Relaxed crystal structures

LiGdMo2O8 (P2/c), relaxed in r2SCAN:
{"group": "P2/c", "cell": {"a": 4.986, "b": 5.87, "c": 10.879, "beta": 112.15}, "sites": [["Li", "2e", 0, 0.2699, 0.25], ["Gd", "2f", 0.5, 0.7859, 0.25], ["Mo", "4g", 0.2653, 0.3134, 0.025], ["O", "4g", 0.1322, 0.3942, 0.5946], ["O", "4g", 0.2148, 0.1254, 0.1402], ["O", "4g", 0.2996, 0.132, 0.9023], ["O", "4g", 0.3725, 0.4212, 0.3808]]}

LiSiB6 (Cmce), relaxed in r2SCAN:
{"group": "Cmce", "cell": {"a": 6.1, "b": 10.979, "c": 8.409}, "sites": [["B", "16g", 0.1593, 0.0394, 0.1656], ["B", "16g", 0.2346, 0.0793, 0.9685], ["B", "8f", 0, 0.1521, 0.0561], ["B", "8f", 0, 0.1007, 0.8494], ["Si", "8f", 0, 0.3342, 0.1202], ["Li", "8f", 0, 0.1741, 0.3395]]}

LiFeB4 (Pbam), no spin, relaxed in r2SCAN:
{"group": "Pbam", "cell": {"a": 5.7, "b": 11.091, "c": 3.082}, "sites": [["Li", "4g", 0.1235, 0.1544, 0], ["Fe", "4g", 0.1241, 0.4191, 0], ["B", "4h", 0.2891, 0.3136, 0.5], ["B", "4h", 0.37, 0.4658, 0.5], ["B", "4h", 0.3802, 0.0506, 0.5], ["B", "4h", 0.4801, 0.196, 0.5]]}

LiAlB8 (Pmn21), relaxed in r2SCAN:
{"group": "Pmn2_1", "cell": {"a": 4.376, "b": 5.571, "c": 6.894}, "sites": [["Al", "2a", 0, 0.2518, 0.636], ["Li", "2a", 0, 0.7499, 0.8566], ["B", "2a", 0, 0.0423, 0.3698], ["B", "2a", 0, 0.7172, 0.3475], ["B", "4b", 0.3101, 0.8746, 0.44], ["B", "2a", 0, 0.5473, 0.1408], ["B", "2a", 0, 0.2208, 0.1624], ["B", "4b", 0.308, 0.3918, 0.0639]]}

CaB6 (Pm-3m), no spin, relaxed in r2SCAN:
{"group": "Pm-3m", "cell": {"a": 4.135}, "sites": [["Ca", "1a", 0, 0, 0], ["B", "6f", 0.2016, 0.5, 0.5]]}

LiSiB6 (Imma), relaxed in r2SCAN:
{"group": "Imma", "cell": {"a": 6.336, "b": 10.822, "c": 8.325}, "sites": [["B", "16j", 0.1514, 0.0555, 0.1676], ["B", "16j", 0.2213, 0.076, 0.9631], ["B", "8h", 0, 0.1653, 0.0358], ["B", "8h", 0, 0.0876, 0.8357], ["Si", "8h", 0, 0.1412, 0.6017], ["Li", "4e", 0, 0.25, 0.2996], ["Li", "4d", 0.25, 0.25, 0.75]]}

LiSiB6 (R-3m), relaxed in r2SCAN:
{"group": "R-3m", "cell": {"a": 6.122, "c": 12.82}, "sites": [["B", "18h", 0.1071, 0.8929, 0.8914], ["B", "18h", 0.1557, 0.8443, 0.0266], ["Si", "6c", 0, 0, 0.4134], ["Li", "6c", 0, 0, 0.248]]}
